Relaxed crystal structures

NaCoTaO4 (C2/m), relaxed in r2SCAN+U:
{"group": "C2/m", "cell": {"a": 5.713, "b": 5.704, "c": 10.62, "beta": 105.57}, "sites": [["Na", "4g", 0, 0.2485, 0], ["Co", "4f", 0.25, 0.25, 0.5], ["Ta", "4i", 0.3991, 0, 0.2699], ["O", "2c", 0, 0, 0.5], ["O", "2d", 0, 0.5, 0.5], ["O", "4i", 0.2963, 0, 0.0906], ["O", "8j", 0.1398, 0.2507, 0.2852]]}

NaCoTaO4 (P21/c), relaxed in r2SCAN+U:
{"group": "P2_1/c", "cell": {"a": 6.133, "b": 10.907, "c": 9.363, "beta": 89.94}, "sites": [["Na", "4e", 0.1232, 0.6557, 0.7593], ["Na", "4e", 0.6167, 0.643, 0.7539], ["Ta", "4e", 0.1433, 0.1011, 0.4151], ["Co", "4e", 0.6279, 0.109, 0.4181], ["Ta", "4e", 0.1466, 0.6117, 0.4396], ["Co", "4e", 0.6278, 0.6155, 0.4303], ["O", "4e", 0.1051, 0.1483, 0.2117], ["O", "4e", 0.6438, 0.1568, 0.2042], ["O", "4e", 0.1117, 0.4779, 0.1112], ["O", "4e", 0.6373, 0.4802, 0.1184], ["O", "4e", 0.1025, 0.7785, 0.52], ["O", "4e", 0.6415, 0.7833, 0.5241], ["O", "4e", 0.11, 0.4325, 0.4179], ["O", "4e", 0.6345, 0.4242, 0.423]]}

NaCoTaO4 (P4122), relaxed in r2SCAN+U:
{"group": "P4_122", "cell": {"a": 6.313, "c": 8.478}, "sites": [["Na", "4a", 0, 0.2269, 0], ["Ta", "4b", 0.5, 0.2236, 0], ["Co", "4c", 0.2626, 0.2626, 0.375], ["O", "8d", -0.0202, 0.2845, 0.2728], ["O", "8d", 0.5221, 0.2762, 0.2325]]}

NaCoTaO4 (P21/c), relaxed in r2SCAN+U:
{"group": "P2_1/c", "cell": {"a": 6.137, "b": 9.359, "c": 11.306, "beta": 105.12}, "sites": [["Na", "4e", 0.0464, 0.26, 0.8424], ["Na", "4e", 0.5553, 0.253, 0.86], ["Ta", "4e", 0.1918, 0.4139, 0.1003], ["Co", "4e", 0.6812, 0.4185, 0.1092], ["Ta", "4e", 0.0942, 0.9413, 0.8895], ["Co", "4e", 0.5678, 0.9302, 0.8826], ["O", "4e", 0.1769, 0.2109, 0.1499], ["O", "4e", 0.7185, 0.2054, 0.1513], ["O", "4e", 0.1208, 0.6114, 0.0232], ["O", "4e", 0.6483, 0.6184, 0.0203], ["O", "4e", 1.0007, 0.5207, 0.7787], ["O", "4e", 0.5363, 0.5247, 0.7844], ["O", "4e", 0.1448, 0.9204, 0.0717], ["O", "4e", 0.6704, 0.9215, 0.0707]]}

NaCoTaO4 (Pbcn), relaxed in r2SCAN+U:
{"group": "Pbcn", "cell": {"a": 5.527, "b": 11.512, "c": 5.25}, "sites": [["Na", "4c", 0, 0.3669, 0.25], ["Ta", "4c", 0, 0.0812, 0.25], ["Co", "4c", 0, 0.2111, 0.75], ["O", "8d", 0.1743, 0.0616, 0.577], ["O", "8d", 0.2239, 0.1895, 0.1066]]}

NaCoTaO4 (P1), relaxed in r2SCAN+U:
{"group": "P1", "cell": {"a": 5.42, "b": 5.421, "c": 27.984, "alpha": 91.83, "beta": 86.3, "gamma": 120.01}, "sites": [["Na", "1a", 0.978, 0, 0.066], ["Na", "1a", 0.279, 0.6669, 0.1634], ["Na", "1a", 0.5857, 0.3333, 0.243], ["Na", "1a", 0.8919, 0, 0.3245], ["Na", "1a", 0.1978, 0.6664, 0.4066], ["Na", "1a", 0.5038, 0.3331, 0.4887], ["Na", "1a", 0.8084, -0.0005, 0.5745], ["Na", "1a", 0.1157, 0.6662, 0.6532], ["Na", "1a", 0.4272, 0.3327, 0.7183], ["Ta", "1a", 0.3178, 0.6666, 0.0467], ["Ta", "1a", 0.6251, 0.3333, 0.1254], ["Ta", "1a", 0.9311, 0, 0.2067], ["Ta", "1a", 0.2369, 0.6665, 0.2891], ["Ta", "1a", 0.5428, 0.3332, 0.3713], ["Ta", "1a", 0.8487, -0.0003, 0.4534], ["Ta", "1a", 0.1548, 0.6663, 0.5351], ["Ta", "1a", 0.4608, 0.3328, 0.6169], ["Ta", "1a", 0.7654, -0.0005, 0.703], ["Co", "1a", 0.0656, -0.0071, 0.7935], ["Co", "1a", 0.7417, 0.3364, 0.7934], ["Co", "1a", 0.3969, 0.6684, 0.7934], ["Co", "1a", 0.373, -0.0031, 0.8783], ["Co", "1a", 0.7039, 0.668, 0.8782], ["Co", "1a", 0.0437, 0.3333, 0.8782], ["Co", "1a", 0.6886, 0.0135, 0.9637], ["Co", "1a", -0.0009, 0.6623, 0.9639], ["Co", "1a", 0.3493, 0.3242, 0.9641], ["O", "1a", 0.0443, 0.3552, 0.0058], ["O", "1a", 0.6433, 0.6927, 0.0056], ["O", "1a", 0.3079, 0.9532, 0.0056], ["O", "1a", 0.5503, -0.0077, 0.0899], ["O", "1a", 0.978, 0.5886, 0.0899], ["O", "1a", 0.3823, 0.4198, 0.0898], ["O", "1a", 0.701, 0.6602, 0.1709], ["O", "1a", 0.2831, 0.0981, 0.1709], ["O", "1a", 0.8453, 0.2422, 0.1709], ["O", "1a", 0.1507, 0.3293, 0.2525], ["O", "1a", 0.5866, 0.9055, 0.2525], ["O", "1a", 0.0105, 0.7652, 0.2525], ["O", "1a", 0.3157, -0.0041, 0.3346], ["O", "1a", 0.8925, 0.4312, 0.3347], ["O", "1a", 0.4572, 0.5727, 0.3346], ["O", "1a", 0.7632, 0.6624, 0.4168], ["O", "1a", 0.1985, 0.2394, 0.4168], ["O", "1a", 0.6215, 0.0976, 0.4168], ["O", "1a", 0.9271, 0.329, 0.4988], ["O", "1a", 0.5044, 0.7636, 0.4988], ["O", "1a", 0.0698, 0.9064, 0.4988], ["O", "1a", 0.3744, -0.0044, 0.5808], ["O", "1a", 0.8103, 0.5715, 0.5808], ["O", "1a", 0.2343, 0.4315, 0.5808], ["O", "1a", 0.542, 0.668, 0.6629], ["O", "1a", 0.1104, 0.0937, 0.6629], ["O", "1a", 0.6846, 0.2367, 0.6629], ["O", "1a", 0.0344, 0.2957, 0.7508], ["O", "1a", 0.4527, 0.9871, 0.7508], ["O", "1a", 0.7601, 0.7151, 0.751], ["O", "1a", 0.7215, 0.0042, 0.8394], ["O", "1a", 0.0512, 0.6648, 0.8356], ["O", "1a", 0.3902, 0.3319, 0.8328], ["O", "1a", 0.0304, -0.0001, 0.9209], ["O", "1a", 0.6911, 0.3346, 0.9235], ["O", "1a", 0.3568, 0.6602, 0.9191]]}

NaCoTaO4 (P1), relaxed in r2SCAN+U:
{"group": "P1", "cell": {"a": 5.406, "b": 5.486, "c": 9.599, "alpha": 85.47, "beta": 101.37, "gamma": 120.5}, "sites": [["Na", "1a", 0.06, 0, 0.18], ["Na", "1a", 0.4922, 0.688, 0.4528], ["Na", "1a", 0.9109, 0.3603, 0.6442], ["Ta", "1a", 0.3666, 0.672, 0.1057], ["Ta", "1a", 0.7842, 0.3424, 0.3399], ["Ta", "1a", 0.2072, 0.0171, 0.5917], ["Co", "1a", 0.6484, 0.0128, 0.8579], ["Co", "1a", 0.324, 0.3064, 0.8858], ["Co", "1a", 0.9366, 0.6747, 0.8537], ["O", "1a", 0.0436, 0.3616, -0.0228], ["O", "1a", 0.6453, 0.701, -0.011], ["O", "1a", 0.2957, 0.9502, -0.0034], ["O", "1a", 0.6613, -0.0004, 0.2395], ["O", "1a", 0.0896, 0.589, 0.2365], ["O", "1a", 0.4965, 0.4289, 0.2338], ["O", "1a", 0.927, 0.6895, 0.4746], ["O", "1a", 0.5055, 0.1196, 0.4786], ["O", "1a", 0.0772, 0.2642, 0.4786], ["O", "1a", 0.5646, 0.3255, 0.7485], ["O", "1a", 0.9608, 1.0075, 0.737], ["O", "1a", 0.2771, 0.7608, 0.7278]]}

NaCoTaO4 (P3), relaxed in r2SCAN+U:
{"group": "P3", "cell": {"a": 5.501, "c": 28.68}, "sites": [["Na", "1a", 0, 0, 0.095], ["Na", "1b", "1/3", "2/3", 0.1728], ["Na", "1c", "2/3", "1/3", 0.2519], ["Na", "1a", 0, 0, 0.3318], ["Na", "1b", "1/3", "2/3", 0.4114], ["Na", "1c", "2/3", "1/3", 0.4899], ["Na", "1a", 0, 0, 0.5726], ["Na", "1b", "1/3", "2/3", 0.6662], ["Na", "1c", "2/3", "1/3", 0.7025], ["Ta", "1b", "1/3", "2/3", 0.05], ["Ta", "1c", "2/3", "1/3", 0.1266], ["Ta", "1a", 0, 0, 0.2066], ["Ta", "1b", "1/3", "2/3", 0.2862], ["Ta", "1c", "2/3", "1/3", 0.3658], ["Ta", "1a", 0, 0, 0.4455], ["Ta", "1b", "1/3", "2/3", 0.525], ["Ta", "1c", "2/3", "1/3", 0.6031], ["Ta", "1a", 0, 0, 0.6857], ["Co", "3d", 0.3243, 0.3345, 0.7874], ["Co", "3d", 0.3338, -0.0049, 0.8809], ["Co", "3d", 0.7026, 0.044, 0.9741], ["O", "3d", 0.0463, 0.3686, -0.001], ["O", "3d", 0.5801, -0.0036, 0.0823], ["O", "3d", 0.767, 0.6688, 0.1603], ["O", "3d", 0.2342, 0.3371, 0.2398], ["O", "3d", 0.4364, 0.004, 0.3194], ["O", "3d", 0.9006, 0.6706, 0.399], ["O", "3d", 0.1033, 0.3379, 0.4785], ["O", "3d", 0.5719, 0.0054, 0.5576], ["O", "3d", 0.7605, 0.6653, 0.6387], ["O", "3d", 0.267, 0.3108, 0.7207], ["O", "3d", 0.342, 0.0077, 0.8131], ["O", "3d", 0.6728, 0.0063, 0.9066]]}

NaCoTaO4 (Pc), relaxed in r2SCAN+U:
{"group": "Pc", "cell": {"a": 16.922, "b": 5.446, "c": 5.491, "beta": 98.18}, "sites": [["Na", "2a", 0, 0.2273, 0], ["Na", "2a", 0.2228, 0.2468, 0.0514], ["Na", "2a", 0.4561, 0.2613, 0.2145], ["Co", "2a", 0.696, 0.3085, 0.406], ["Co", "2a", 0.7908, 0.1813, 0.9406], ["Co", "2a", 0.8852, 0.3255, 0.4794], ["Ta", "2a", 0.1052, 0.2497, 0.5232], ["Ta", "2a", 0.341, 0.2513, 0.6262], ["Ta", "2a", 0.5744, 0.2412, 0.7524], ["O", "2a", 0.1008, 0.4526, 0.8191], ["O", "2a", 0.1263, 0.0407, 0.2443], ["O", "2a", 0.2307, 0.3143, 0.5889], ["O", "2a", 0.3321, 0.043, 0.3241], ["O", "2a", 0.3657, 0.4643, 0.9155], ["O", "2a", 0.4651, 0.1694, 0.6588], ["O", "2a", 0.5594, 0.4564, 1.0113], ["O", "2a", 0.6035, 0.0612, 0.4316], ["O", "2a", 0.6916, 0.3533, 0.7715], ["O", "2a", 0.7881, 0.1543, 0.3026], ["O", "2a", 0.8786, 0.3487, 0.8328], ["O", "2a", 0.9945, 0.2011, 0.4597]]}

NaCoTaO4 (Pc), relaxed in r2SCAN+U:
{"group": "Pc", "cell": {"a": 27.991, "b": 5.459, "c": 5.471, "beta": 95.06}, "sites": [["Na", "2a", 0, 0.2252, 0], ["Na", "2a", 0.1343, 0.2476, 0.0169], ["Na", "2a", 0.2756, 0.2535, 0.1233], ["Na", "2a", 0.4168, 0.2463, 0.1417], ["Na", "2a", 0.5576, 0.2606, 0.265], ["Co", "2a", 0.7013, 0.3121, 0.4163], ["Co", "2a", 0.7586, 0.1736, 0.9353], ["Co", "2a", 0.817, 0.3294, 0.4525], ["Co", "2a", 0.8743, 0.1745, 0.9727], ["Co", "2a", 0.9308, 0.3285, 0.4987], ["Ta", "2a", 0.0634, 0.2498, 0.5071], ["Ta", "2a", 0.2056, 0.2528, 0.5678], ["Ta", "2a", 0.347, 0.2466, 0.6341], ["Ta", "2a", 0.4882, 0.2523, 0.6972], ["Ta", "2a", 0.6288, 0.2404, 0.7835], ["O", "2a", 0.0617, 0.4514, 0.8059], ["O", "2a", 0.0761, 0.0413, 0.2239], ["O", "2a", 0.1394, 0.3103, 0.5513], ["O", "2a", 0.2019, 0.0433, 0.27], ["O", "2a", 0.2201, 0.4636, 0.8569], ["O", "2a", 0.281, 0.1833, 0.5897], ["O", "2a", 0.3427, 0.4588, 0.9258], ["O", "2a", 0.362, 0.0346, 0.3597], ["O", "2a", 0.4223, 0.3196, 0.6799], ["O", "2a", 0.483, 0.0415, 0.3983], ["O", "2a", 0.5038, 0.4656, 0.9823], ["O", "2a", 0.5633, 0.1697, 0.7106], ["O", "2a", 0.6205, 0.4568, 0.0463], ["O", "2a", 0.6462, 0.0621, 0.4579], ["O", "2a", 0.6998, 0.3499, 0.7847], ["O", "2a", 0.7568, 0.1607, 0.2986], ["O", "2a", 0.8137, 0.3364, 0.8177], ["O", "2a", 0.8725, 0.1615, 0.3395], ["O", "2a", 0.9273, 0.3456, 0.8549], ["O", "2a", 0.9971, 0.2041, 0.4625]]}
